Relaxed point defects in ZrCuNiSi2 (P4/nmm)

Each is one defect in a periodic cell, named by the atoms that it adds and removes. Nearby atoms may have rearranged, and its site needn't be the most stable one. Unless it was free, the lattice is the bulk crystal's, which may come from another functional.

One interstitial H atom (Cu4HNi4Si8Zr4), relaxed in r2SCAN with the lattice free:
21
Lattice="-3.7604 -3.7567 0 3.7604 7.5134 -9.9287 15.0415 15.0268 -19.8574" pbc="T T T"
Ni 14.065 15.963 -24.785
Ni 15.945 17.842 -24.818
Cu 10.305 12.207 -19.839
Cu 12.185 14.085 -19.838
Si 10.305 10.33 -18.429
Zr 12.166 12.207 -17.335
Si 6.544 10.26 -16.088
Si 10.305 10.397 -16.088
Ni 8.425 10.328 -14.889
Ni 6.544 8.45 -14.82
Si 8.427 8.45 -13.631
Zr 6.544 6.57 -12.436
Si 8.426 8.45 -11.323
Cu 2.784 4.693 -9.917
Cu 4.664 6.572 -9.909
Si 2.784 2.813 -8.5
Zr 4.683 4.693 -7.406
H 2.784 4.693 -6.495
Si 0.901 0.937 -3.702
Zr -0.976 -0.94 -2.507
Si 0.903 0.937 -1.394
